Relaxed structures from a DFT study of the reaction O-Zr(NEtMe)3* + H2O → O-Zr(NEtMe)2(OH)* + HNEtMe (co-reactant's ligand exchange; following O-H* + Zr(NEtMe)4 → O-Zr(NEtMe)3* + HNEtMe; the grafted Zr is bonded to one O and one OH of the surface) on α-cristobalite SiO2(101) with 4.9 single silanols per nm²

They can include metastable forms and reference structures, such as a clean host or a free molecule. Learned potentials proposed many of the starting structures, and made any amorphous part.

A slab (C9H41N3O65Si32Zr), relaxed in r2SCAN+rVV10 with the first 40 atoms held:
151
Lattice="12.8567 0 0 -2.0524 12.6918 0 0 0 27.5" pbc="T T F"
H 7.08 2.814 6
H 3.353 5.987 6
H -0.375 9.16 6
H 8.755 12.333 6
H 1.73 0.184 6.474
H 10.859 3.357 6.474
H 7.132 6.53 6.474
H 3.405 9.703 6.474
O 5.86 1.102 7.332
O 2.133 4.275 7.332
O 11.262 7.448 7.332
O 7.535 10.621 7.332
Si 6.589 2.542 7.355
Si 2.862 5.715 7.355
Si -0.866 8.888 7.355
Si 8.264 12.061 7.355
Si 2.254 0.295 7.843
O 9.267 0.518 7.773
Si 11.383 3.467 7.843
O 5.539 3.691 7.773
Si 7.656 6.64 7.843
O 1.812 6.864 7.773
Si 3.929 9.813 7.843
O 10.941 10.037 7.773
O 0 2.816 7.898
O 9.129 5.989 7.898
O 5.402 9.162 7.898
O 1.675 12.335 7.898
Si 5.232 0.017 8.345
O 2.383 1.84 8.29
Si 1.505 3.19 8.345
O 11.512 5.013 8.29
Si 10.634 6.363 8.345
O 7.785 8.186 8.29
Si 6.907 9.536 8.345
O 4.058 11.358 8.29
O 7.806 2.577 8.414
O 4.078 5.75 8.414
O 0.351 8.923 8.414
O 9.481 12.096 8.414
Si 9.1 1.72 8.843
O 10.41 2.666 8.868
Si 5.383 4.894 8.851
O 6.681 5.853 8.862
Si 1.651 8.063 8.852
O 2.952 9.022 8.861
Si 10.781 11.236 8.85
O -0.779 12.199 8.865
O 5.229 0.692 9.812
O 10.675 7.015 9.816
O 6.936 10.189 9.822
O 1.488 3.771 9.854
O 8.846 1.137 10.328
O 1.486 7.458 10.34
O 10.602 10.641 10.341
O 5.24 4.319 10.353
O 9.352 5.269 11.241
O 5.53 8.481 11.215
O 1.744 11.718 11.21
Si 4.583 0.436 11.268
Si 10.054 6.729 11.271
Si 6.303 9.897 11.27
Si 0.921 3.61 11.358
O 0.119 2.204 11.496
O 8.97 7.879 11.618
O 3.609 1.638 11.709
O -0.076 4.833 11.692
O 5.262 11.067 11.666
Si 9.421 1.289 11.828
O 10.881 0.61 11.908
Si 5.77 4.532 11.87
Si 1.995 7.709 11.859
Si -1.738 10.804 11.867
O 7.246 3.919 12.101
O 3.462 7.073 12.108
O -0.26 10.208 12.08
O 2.145 9.283 12.159
O 5.804 0.429 12.339
O 9.593 2.833 12.26
O 5.874 6.097 12.254
Si 1.284 10.643 12.346
O -1.655 12.365 12.285
Si 12.37 1.015 12.39
O 2.142 3.668 12.409
Si 8.802 4.241 12.372
O 11.213 6.82 12.386
Si 5.005 7.45 12.358
O 7.475 9.915 12.384
Si 8.782 9.029 12.742
Si 5.047 12.256 12.728
O 8.406 0.508 12.826
Si 3.443 2.802 12.837
O 4.75 3.76 12.842
Si -0.321 5.983 12.819
O 10.074 9.998 12.81
O 0.952 6.985 12.857
O 9.034 4.901 13.842
O 5.214 8.147 13.821
O 1.576 11.279 13.778
O 12.345 1.518 13.95
H 6.236 1.82 14.181
H 9.949 4.909 14.162
H 6.119 8.111 14.161
O 8.428 8.354 14.183
O 4.662 11.64 14.209
O 3.175 2.244 14.319
O -0.684 5.366 14.26
H 8.844 7.509 14.386
H 4.977 10.755 14.433
H 12.247 0.819 14.604
H -0.041 4.753 14.711
H 2.552 8.671 14.78
H 3.905 1.825 14.923
H 0.332 2.793 14.917
H 1.802 0.109 15.02
H -1.03 10.426 15.026
H 1.733 3.309 15.154
H 10.46 11.522 15.191
C 6.208 1.906 15.265
O 0.808 3.505 15.377
H 6.106 2.976 15.486
Zr 2.467 11.799 15.497
H 7.176 1.574 15.664
C -1.485 11.168 15.685
N 5.088 1.148 15.823
C 2.224 8.515 15.811
H 2.045 7.448 15.941
H 1.272 9.035 15.955
C -0.5 12.302 15.962
H 1.076 0.378 16.597
H 4.216 8.467 16.619
N 3.511 10.441 16.624
H 11.06 10.668 16.602
N 0.732 11.847 16.592
C 3.277 9.019 16.782
H 4.109 3.477 16.909
C 4.905 1.49 17.249
H 2.88 2.233 17.157
H 5.545 10.427 17.219
H 4.754 12.006 17.291
C 4.595 10.933 17.45
C 3.865 2.577 17.477
H 5.874 1.797 17.666
H 4.606 0.602 17.821
H 2.969 8.804 17.819
C 0.557 11.467 17.977
H -0.163 10.647 18.106
H 1.507 11.132 18.398
H 3.808 2.846 18.534
H 4.397 10.783 18.521
H 0.197 12.314 18.581

A slab (C6H32N2O65Si32Zr), relaxed in r2SCAN+rVV10 with the first 40 atoms held:
138
Lattice="12.8567 0 0 -2.0524 12.6918 0 0 0 27.5" pbc="T T F"
H 7.08 2.814 6
H 3.353 5.987 6
H -0.375 9.16 6
H 8.755 12.333 6
H 1.73 0.184 6.474
H 10.859 3.357 6.474
H 7.132 6.53 6.474
H 3.405 9.703 6.474
O 5.86 1.102 7.332
O 2.133 4.275 7.332
O 11.262 7.448 7.332
O 7.535 10.621 7.332
Si 6.589 2.542 7.355
Si 2.862 5.715 7.355
Si -0.866 8.888 7.355
Si 8.264 12.061 7.355
Si 2.254 0.295 7.843
O 9.267 0.518 7.773
Si 11.383 3.467 7.843
O 5.539 3.691 7.773
Si 7.656 6.64 7.843
O 1.812 6.864 7.773
Si 3.929 9.813 7.843
O 10.941 10.037 7.773
O 0 2.816 7.898
O 9.129 5.989 7.898
O 5.402 9.162 7.898
O 1.675 12.335 7.898
Si 5.232 0.017 8.345
O 2.383 1.84 8.29
Si 1.505 3.19 8.345
O 11.512 5.013 8.29
Si 10.634 6.363 8.345
O 7.785 8.186 8.29
Si 6.907 9.536 8.345
O 4.058 11.358 8.29
O 7.806 2.577 8.414
O 4.078 5.75 8.414
O 0.351 8.923 8.414
O 9.481 12.096 8.414
Si 1.65 8.062 8.849
Si 9.108 1.72 8.852
O 10.407 2.678 8.864
Si 5.379 4.893 8.851
O 6.68 5.85 8.862
O 2.951 9.021 8.863
Si 10.78 11.237 8.853
O -0.775 12.194 8.863
O 5.217 0.664 9.825
O 1.519 3.838 9.819
O 10.659 7.012 9.82
O 6.916 10.189 9.823
O 1.472 7.437 10.327
O 10.578 10.66 10.347
O 8.942 1.145 10.357
O 5.205 4.317 10.351
O 9.201 5.359 11.236
O 5.453 8.545 11.24
Si 4.555 0.462 11.285
O 0.092 2.177 11.262
Si 0.858 3.605 11.266
Si 9.987 6.775 11.261
Si 6.254 9.949 11.269
O 1.716 11.743 11.297
O 3.572 1.688 11.648
O -0.175 4.807 11.591
O 8.966 7.981 11.591
O 5.244 11.159 11.634
Si 9.426 1.374 11.888
Si 5.683 4.553 11.881
Si 1.944 7.69 11.855
Si 11.081 10.859 11.876
O 7.15 3.933 12.148
O 3.414 7.081 12.14
O 2.07 9.263 12.148
O -0.315 10.224 12.092
O 10.89 0.764 12.168
O 5.818 6.126 12.222
O -1.651 12.426 12.249
O 9.532 2.941 12.25
O 5.766 0.5 12.368
Si 12.448 1.121 12.394
O 2.016 3.664 12.388
Si 8.696 4.316 12.375
O 11.142 6.797 12.393
Si 4.956 7.482 12.367
O 7.419 9.966 12.392
Si 1.23 10.628 12.385
Si -0.387 5.936 12.736
Si 8.743 9.102 12.741
Si 5.02 12.327 12.724
O 8.36 0.601 12.838
Si 3.341 2.823 12.794
O 4.628 3.808 12.847
O 0.886 6.928 12.819
O 10.017 10.091 12.83
O 8.932 4.991 13.841
O 5.189 8.149 13.838
O -0.16 1.777 13.864
O 1.507 11.165 13.856
H 0.757 1.781 14.178
O 2.995 2.199 14.236
H 9.844 4.961 14.166
O -0.734 5.227 14.163
H 6.104 8.13 14.155
O 8.387 8.38 14.159
O 4.659 11.673 14.195
H 8.776 7.515 14.326
H -0.291 4.397 14.368
H 5.04 10.817 14.428
H 2.583 8.566 14.745
H 3.719 1.775 14.777
H -1.083 10.633 15.106
H 5.736 1.315 15.264
H 2.057 0.18 15.4
H 10.603 11.932 15.384
O 4.903 0.932 15.55
Zr 2.465 11.627 15.554
C 2.33 8.381 15.791
C -1.444 11.357 15.839
H 2.165 7.309 15.905
H 1.386 8.889 16.016
C -0.308 12.28 16.27
H 4.374 8.323 16.448
N 3.659 10.293 16.556
C 3.449 8.865 16.696
H 10.996 10.808 16.685
N 0.859 11.581 16.795
H 1.381 0.316 17.012
H 5.74 10.309 16.977
H 4.916 11.861 17.187
C 4.799 10.778 17.306
H 3.218 8.621 17.746
H -0.105 10.113 17.991
C 0.629 10.927 18.063
H 1.562 10.5 18.434
H 4.696 10.578 18.382
H 0.257 11.637 18.814

A slab (C6H32N2O65Si32Zr), relaxed in r2SCAN+rVV10 with the first 40 atoms held:
138
Lattice="12.8567 0 0 -2.0524 12.6918 0 0 0 27.5" pbc="T T F"
H 7.08 2.814 6
H 3.353 5.987 6
H -0.375 9.16 6
H 8.755 12.333 6
H 1.73 0.184 6.474
H 10.859 3.357 6.474
H 7.132 6.53 6.474
H 3.405 9.703 6.474
O 5.86 1.102 7.332
O 2.133 4.275 7.332
O 11.262 7.448 7.332
O 7.535 10.621 7.332
Si 6.589 2.542 7.355
Si 2.862 5.715 7.355
Si -0.866 8.888 7.355
Si 8.264 12.061 7.355
Si 2.254 0.295 7.843
O 9.267 0.518 7.773
Si 11.383 3.467 7.843
O 5.539 3.691 7.773
Si 7.656 6.64 7.843
O 1.812 6.864 7.773
Si 3.929 9.813 7.843
O 10.941 10.037 7.773
O 0 2.816 7.898
O 9.129 5.989 7.898
O 5.402 9.162 7.898
O 1.675 12.335 7.898
Si 5.232 0.017 8.345
O 2.383 1.84 8.29
Si 1.505 3.19 8.345
O 11.512 5.013 8.29
Si 10.634 6.363 8.345
O 7.785 8.186 8.29
Si 6.907 9.536 8.345
O 4.058 11.358 8.29
O 7.806 2.577 8.414
O 4.078 5.75 8.414
O 0.351 8.923 8.414
O 9.481 12.096 8.414
Si 1.651 8.062 8.849
Si 9.108 1.72 8.853
O 10.407 2.678 8.864
Si 5.379 4.893 8.851
O 6.68 5.85 8.863
O 2.951 9.022 8.863
Si 10.779 11.237 8.853
O -0.775 12.193 8.864
O 5.219 0.665 9.825
O 1.519 3.839 9.819
O 10.661 7.011 9.821
O 6.915 10.189 9.823
O 1.473 7.436 10.326
O 10.573 10.663 10.348
O 8.941 1.147 10.358
O 5.203 4.317 10.351
O 9.197 5.361 11.235
O 5.453 8.545 11.242
Si 4.555 0.461 11.283
O 0.092 2.175 11.259
Si 0.856 3.604 11.264
Si 9.987 6.775 11.26
Si 6.255 9.95 11.27
O 1.716 11.743 11.293
O 3.571 1.687 11.645
O -0.178 4.804 11.59
O 8.969 7.984 11.589
O 5.245 11.158 11.637
Si 9.424 1.376 11.889
Si 5.68 4.553 11.881
Si 1.943 7.689 11.855
Si 11.079 10.859 11.877
O 7.147 3.933 12.148
O 3.413 7.082 12.144
O 2.068 9.263 12.147
O -0.316 10.225 12.085
O 10.888 0.768 12.171
O 5.815 6.125 12.224
O 9.529 2.943 12.254
O -1.654 12.425 12.254
O 5.763 0.498 12.369
Si 12.447 1.122 12.394
O 2.014 3.663 12.386
Si 8.693 4.318 12.374
O 11.14 6.793 12.395
Si 4.956 7.483 12.368
O 7.422 9.967 12.391
Si 1.228 10.629 12.38
Si -0.388 5.933 12.736
Si 8.745 9.102 12.74
Si 5.018 12.327 12.726
O 8.358 0.603 12.839
Si 3.338 2.822 12.792
O 4.625 3.807 12.847
O 0.884 6.927 12.817
O 10.019 10.09 12.836
O 8.927 4.997 13.839
O 5.191 8.15 13.839
O 1.506 11.168 13.85
O -0.157 1.784 13.862
H 0.761 1.785 14.173
O 2.99 2.194 14.232
H 9.837 4.963 14.167
O -0.729 5.222 14.163
H 6.107 8.132 14.153
O 8.385 8.374 14.155
O 4.658 11.672 14.197
H 8.764 7.502 14.313
H -0.296 4.383 14.356
H 5.04 10.815 14.424
H 2.553 8.589 14.735
H 3.714 1.771 14.772
H 1.949 0.006 15.257
H 5.735 1.323 15.258
O 4.901 0.941 15.544
Zr 2.448 11.637 15.551
C 2.314 8.375 15.78
H 2.173 7.298 15.871
H 1.362 8.858 16.024
H -1.192 11.779 16.277
C -0.297 12.421 16.302
H 4.364 8.337 16.423
N 3.618 10.294 16.564
H 0.625 1.539 16.663
C 3.433 8.862 16.684
N 0.84 11.65 16.792
H 5.695 10.345 17.007
C 1.466 0.995 17.101
H 2.339 1.649 17.105
H 4.84 11.879 17.224
C 4.742 10.792 17.331
H 3.213 8.6 17.732
H -0.305 10.341 17.987
C 0.587 10.982 18.049
H 1.204 0.764 18.135
H 1.44 10.357 18.315
H 4.63 10.58 18.403
H 0.424 11.688 18.874

A slab (C6H32N2O65Si32Zr), relaxed in r2SCAN+rVV10 with the first 40 atoms held:
138
Lattice="12.8567 0 0 -2.0524 12.6918 0 0 0 27.5" pbc="T T F"
H 7.08 2.814 6
H 3.353 5.987 6
H -0.375 9.16 6
H 8.755 12.333 6
H 1.73 0.184 6.474
H 10.859 3.357 6.474
H 7.132 6.53 6.474
H 3.405 9.703 6.474
O 5.86 1.102 7.332
O 2.133 4.275 7.332
O 11.262 7.448 7.332
O 7.535 10.621 7.332
Si 6.589 2.542 7.355
Si 2.862 5.715 7.355
Si -0.866 8.888 7.355
Si 8.264 12.061 7.355
Si 2.254 0.295 7.843
O 9.267 0.518 7.773
Si 11.383 3.467 7.843
O 5.539 3.691 7.773
Si 7.656 6.64 7.843
O 1.812 6.864 7.773
Si 3.929 9.813 7.843
O 10.941 10.037 7.773
O 0 2.816 7.898
O 9.129 5.989 7.898
O 5.402 9.162 7.898
O 1.675 12.335 7.898
Si 5.232 0.017 8.345
O 2.383 1.84 8.29
Si 1.505 3.19 8.345
O 11.512 5.013 8.29
Si 10.634 6.363 8.345
O 7.785 8.186 8.29
Si 6.907 9.536 8.345
O 4.058 11.358 8.29
O 7.806 2.577 8.414
O 4.078 5.75 8.414
O 0.351 8.923 8.414
O 9.481 12.096 8.414
Si 1.65 8.062 8.849
Si 9.107 1.72 8.852
O 10.407 2.677 8.864
Si 5.379 4.893 8.852
O 6.68 5.85 8.862
O 2.951 9.021 8.863
Si 10.78 11.237 8.852
O -0.775 12.193 8.864
O 5.221 0.675 9.82
O 1.524 3.828 9.824
O 10.661 7.009 9.822
O 6.918 10.184 9.824
O 1.465 7.442 10.328
O 10.575 10.659 10.346
O 8.935 1.145 10.356
O 5.205 4.325 10.354
O 9.202 5.353 11.236
O 5.462 8.533 11.246
Si 4.553 0.455 11.273
O 0.08 2.17 11.261
Si 0.859 3.592 11.27
Si 9.99 6.768 11.262
Si 6.261 9.939 11.272
O 1.724 11.729 11.257
O -0.167 4.801 11.592
O 8.972 7.977 11.594
O 5.247 11.146 11.633
O 3.564 1.67 11.651
Si 9.418 1.369 11.888
Si 5.679 4.551 11.887
Si 1.941 7.687 11.856
Si 11.079 10.857 11.875
O 7.147 3.932 12.149
O 3.411 7.076 12.13
O -0.313 10.228 12.085
O 10.881 0.755 12.161
O 5.81 6.121 12.248
O 2.069 9.26 12.158
O 9.526 2.935 12.256
O -1.657 12.422 12.252
O 5.758 0.484 12.362
Si 12.438 1.115 12.394
O 2.01 3.636 12.4
Si 8.694 4.312 12.376
O 11.144 6.784 12.396
Si 4.949 7.48 12.375
O 7.427 9.96 12.393
Si 1.234 10.631 12.359
Si -0.384 5.925 12.74
Si 8.749 9.095 12.746
Si 5.016 12.315 12.719
O 8.351 0.595 12.837
Si 3.342 2.804 12.803
O 4.626 3.794 12.844
O 0.886 6.924 12.821
O 10.024 10.085 12.836
O 8.931 4.99 13.841
O 5.156 8.161 13.844
O 1.523 11.208 13.816
O -0.175 1.773 13.863
H 0.727 1.711 14.212
O 3.023 2.175 14.249
H 9.84 4.954 14.169
O -0.728 5.211 14.164
H 6.06 8.13 14.187
O 8.396 8.371 14.163
O 4.644 11.66 14.186
H 8.776 7.501 14.324
H -0.289 4.376 14.361
H 4.961 10.772 14.399
H 3.773 1.832 14.802
H 2.319 8.599 14.9
H -0.734 11.483 15.103
H 5.894 1.417 15.29
Zr 2.452 11.785 15.473
O 5.053 1.046 15.569
C 2.041 8.543 15.955
H 1.145 9.153 16.112
C -0.67 11.844 16.13
H 0.828 0.099 16.185
H 1.78 7.508 16.175
N 0.715 11.984 16.517
N 3.534 10.399 16.555
H 4.066 8.376 16.651
C 3.188 9.018 16.829
H -1.196 11.126 16.778
H 5.609 10.24 16.979
H 4.948 11.879 17.054
C 4.722 10.828 17.265
H 3.021 1.81 17.582
H 2.927 8.895 17.894
C 0.91 12.367 17.907
H 1.434 1.212 18.087
H 1.981 12.278 18.145
C 2.509 1.096 18.23
H 4.609 10.731 18.355
H 0.398 11.649 18.57
H 2.734 1.345 19.269

A slab (C6H32N2O65Si32Zr), relaxed in r2SCAN+rVV10 with the first 40 atoms held:
138
Lattice="12.8567 0 0 -2.0524 12.6918 0 0 0 27.5" pbc="T T F"
H 7.08 2.814 6
H 3.353 5.987 6
H -0.375 9.16 6
H 8.755 12.333 6
H 1.73 0.184 6.474
H 10.859 3.357 6.474
H 7.132 6.53 6.474
H 3.405 9.703 6.474
O 5.86 1.102 7.332
O 2.133 4.275 7.332
O 11.262 7.448 7.332
O 7.535 10.621 7.332
Si 6.589 2.542 7.355
Si 2.862 5.715 7.355
Si -0.866 8.888 7.355
Si 8.264 12.061 7.355
Si 2.254 0.294 7.843
O 9.266 0.518 7.774
Si 11.383 3.467 7.843
O 5.539 3.691 7.774
Si 7.656 6.64 7.843
O 1.812 6.864 7.774
Si 3.929 9.813 7.843
O 10.942 10.037 7.774
O 0 2.816 7.898
O 9.129 5.989 7.898
O 5.402 9.162 7.898
O 1.675 12.335 7.898
Si 5.232 0.017 8.345
O 2.383 1.84 8.29
Si 1.505 3.19 8.345
O 11.512 5.013 8.29
Si 10.634 6.363 8.345
O 7.785 8.186 8.29
Si 6.907 9.536 8.345
O 4.058 11.358 8.29
O 7.806 2.577 8.414
O 4.078 5.75 8.414
O 0.351 8.923 8.414
O 9.48 12.096 8.414
Si 1.651 8.062 8.849
Si 9.108 1.719 8.853
O 10.407 2.677 8.865
Si 5.379 4.893 8.852
O 6.679 5.85 8.863
O 2.951 9.021 8.863
Si 10.78 11.238 8.852
O -0.776 12.194 8.864
O 5.218 0.665 9.825
O 1.52 3.839 9.819
O 10.657 7.012 9.821
O 6.916 10.191 9.822
O 1.472 7.438 10.328
O 10.577 10.66 10.346
O 8.942 1.142 10.356
O 5.206 4.317 10.352
O 9.195 5.364 11.24
O 5.449 8.548 11.238
Si 4.554 0.464 11.284
O 0.085 2.182 11.262
Si 0.855 3.608 11.266
Si 9.983 6.779 11.261
Si 6.252 9.952 11.267
O 1.713 11.747 11.297
O 3.572 1.692 11.644
O -0.175 4.812 11.59
O 8.965 7.987 11.593
O 5.242 11.162 11.632
Si 9.424 1.374 11.887
Si 5.682 4.556 11.882
Si 1.943 7.693 11.856
Si 11.08 10.862 11.875
O 3.412 7.085 12.145
O 2.069 9.268 12.147
O -0.317 10.226 12.092
O 10.888 0.766 12.173
O 9.529 2.943 12.244
O 7.147 3.936 12.155
O 5.815 6.129 12.22
O -1.651 12.43 12.244
O 5.762 0.501 12.369
Si 12.447 1.124 12.393
O 2.012 3.663 12.39
Si 8.695 4.317 12.378
O 11.139 6.799 12.394
Si 4.955 7.486 12.366
O 7.415 9.969 12.391
Si 1.227 10.631 12.384
Si -0.389 5.94 12.736
Si 8.741 9.109 12.741
Si 5.017 12.329 12.724
O 8.357 0.604 12.838
Si 3.34 2.824 12.793
O 4.624 3.813 12.848
O 0.883 6.934 12.819
O 10.014 10.097 12.831
O 8.936 4.983 13.846
O 5.193 8.154 13.836
O -0.157 1.777 13.865
O 1.504 11.168 13.855
H 0.762 1.784 14.172
O 2.996 2.195 14.234
H 9.85 4.956 14.164
O -0.736 5.231 14.163
H 6.107 8.133 14.152
O 8.38 8.392 14.161
O 4.659 11.67 14.193
H -0.286 4.406 14.372
H 8.797 7.545 14.352
H 5.035 10.809 14.416
H 2.583 8.565 14.737
H 3.721 1.771 14.774
H -1.079 10.634 15.097
H 5.734 1.324 15.291
H 2.048 0.183 15.419
H 10.601 11.923 15.393
O 4.897 0.931 15.552
Zr 2.464 11.624 15.552
C 2.338 8.363 15.783
C -1.443 11.346 15.84
H 2.191 7.288 15.884
H 1.389 8.854 16.019
C -0.312 12.27 16.282
H 4.386 8.321 16.432
N 3.653 10.283 16.549
C 3.457 8.853 16.685
H 11 10.784 16.679
N 0.86 11.57 16.796
H 1.374 0.294 17.034
H 5.734 10.325 16.975
H 4.889 11.865 17.189
C 4.786 10.779 17.304
H 3.232 8.604 17.735
H -0.104 10.107 17.998
C 0.639 10.913 18.063
H 1.571 10.475 18.422
H 4.683 10.573 18.379
H 0.283 11.624 18.822

A slab (C9H41N3O65Si32Zr), relaxed in r2SCAN+rVV10 with the first 40 atoms held:
151
Lattice="12.8567 0 0 -2.0524 12.6918 0 0 0 27.5" pbc="T T F"
H 7.08 2.814 6
H 3.353 5.987 6
H -0.375 9.16 6
H 8.755 12.333 6
H 1.73 0.184 6.474
H 10.859 3.357 6.474
H 7.132 6.53 6.474
H 3.405 9.703 6.474
O 5.86 1.102 7.332
O 2.133 4.275 7.332
O 11.262 7.448 7.332
O 7.535 10.621 7.332
Si 6.589 2.542 7.355
Si 2.862 5.715 7.355
Si -0.866 8.888 7.355
Si 8.264 12.061 7.355
Si 2.254 0.295 7.843
O 9.267 0.518 7.773
Si 11.383 3.467 7.843
O 5.539 3.691 7.773
Si 7.656 6.64 7.843
O 1.812 6.864 7.773
Si 3.929 9.813 7.843
O 10.941 10.037 7.773
O 0 2.816 7.898
O 9.129 5.989 7.898
O 5.402 9.162 7.898
O 1.675 12.335 7.898
Si 5.232 0.017 8.345
O 2.383 1.84 8.29
Si 1.505 3.19 8.345
O 11.512 5.013 8.29
Si 10.634 6.363 8.345
O 7.785 8.186 8.29
Si 6.907 9.536 8.345
O 4.058 11.358 8.29
O 7.806 2.577 8.414
O 4.078 5.75 8.414
O 0.351 8.923 8.414
O 9.481 12.096 8.414
Si 9.108 1.72 8.851
O 10.406 2.68 8.863
Si 5.377 4.888 8.851
O 6.677 5.85 8.863
Si 1.652 8.067 8.85
O 2.955 9.02 8.864
Si 10.78 11.238 8.853
O -0.776 12.194 8.863
O 5.233 0.681 9.812
O 1.523 3.844 9.815
O 10.655 7 9.826
O 6.892 10.177 9.832
O 5.193 4.283 10.336
O 10.583 10.657 10.347
O 8.95 1.139 10.352
O 1.477 7.493 10.352
O 0.075 2.177 11.235
O 9.157 5.372 11.243
O 1.748 11.687 11.199
Si 4.55 0.429 11.252
Si 0.857 3.596 11.259
Si 9.975 6.769 11.266
O 5.469 8.534 11.298
Si 6.256 9.95 11.294
O 3.541 1.631 11.615
O -0.17 4.804 11.583
O 8.977 7.995 11.595
O 5.244 11.148 11.685
Si 9.435 1.383 11.88
Si 5.655 4.491 11.874
Si 1.923 7.702 11.891
Si 11.089 10.871 11.874
O 7.13 3.893 12.142
O -0.302 10.253 12.098
O 10.894 0.773 12.179
O 9.537 2.954 12.227
O 5.779 6.069 12.202
O 3.399 7.11 12.188
O -1.65 12.438 12.237
O 5.75 0.467 12.342
O 2.039 9.264 12.296
Si 12.454 1.134 12.388
O 2.012 3.627 12.382
Si 8.67 4.307 12.372
O 11.127 6.77 12.403
Si 4.962 7.44 12.383
O 7.438 9.98 12.397
Si 1.233 10.695 12.391
Si -0.4 5.91 12.743
Si 8.759 9.115 12.744
Si 5.023 12.351 12.743
O 8.368 0.618 12.831
Si 3.312 2.741 12.789
O 4.6 3.735 12.829
O 0.867 6.915 12.83
O 10.034 10.1 12.837
O -0.124 1.798 13.847
O 8.893 4.967 13.846
O 1.559 11.36 13.79
O 5.232 8.03 13.888
H 0.801 1.772 14.148
H 2.652 9.26 14.052
O 2.935 2.072 14.194
H 9.798 4.922 14.184
O -0.739 5.182 14.159
H 6.163 8.081 14.154
O 8.387 8.399 14.163
O 4.666 11.787 14.246
H 5.948 1.783 14.316
H -0.313 4.337 14.341
H 8.833 7.575 14.384
H 3.583 1.574 14.819
H 5.354 11.456 14.832
H 3.902 8.963 14.89
O 3.023 9.371 14.944
H -0.158 9.141 15.034
H -0.5 11.595 15.109
H 10.996 9.514 15.338
C 5.746 1.953 15.372
H 5.4 2.99 15.464
Zr 2.55 11.573 15.618
C -0.854 9.576 15.756
N 4.745 1.014 15.876
H 6.699 1.881 15.917
C -0.481 11.029 16.044
H 5.554 8.89 16.359
H 3.239 3.214 16.695
H -0.823 8.967 16.661
N 0.834 11.178 16.669
H -1.241 11.48 16.7
H 2.232 1.775 16.881
N 3.97 11.047 17.083
H 6.844 0.282 17.239
C 4.33 1.411 17.239
C 3.098 2.305 17.283
C 5.372 8.986 17.433
H 3.225 9.123 17.367
H 5.972 11.689 17.484
H 5.172 1.919 17.729
C 4.066 9.735 17.704
C 4.924 11.977 17.658
H 4.133 0.519 17.841
H 5.334 7.98 17.856
H 6.232 9.495 17.869
C 0.768 10.933 18.099
H 2.876 2.594 18.313
H 0.363 9.94 18.333
H 1.76 11 18.545
H 0.12 11.672 18.595
H 4.8 12.058 18.75
H 3.951 9.84 18.796
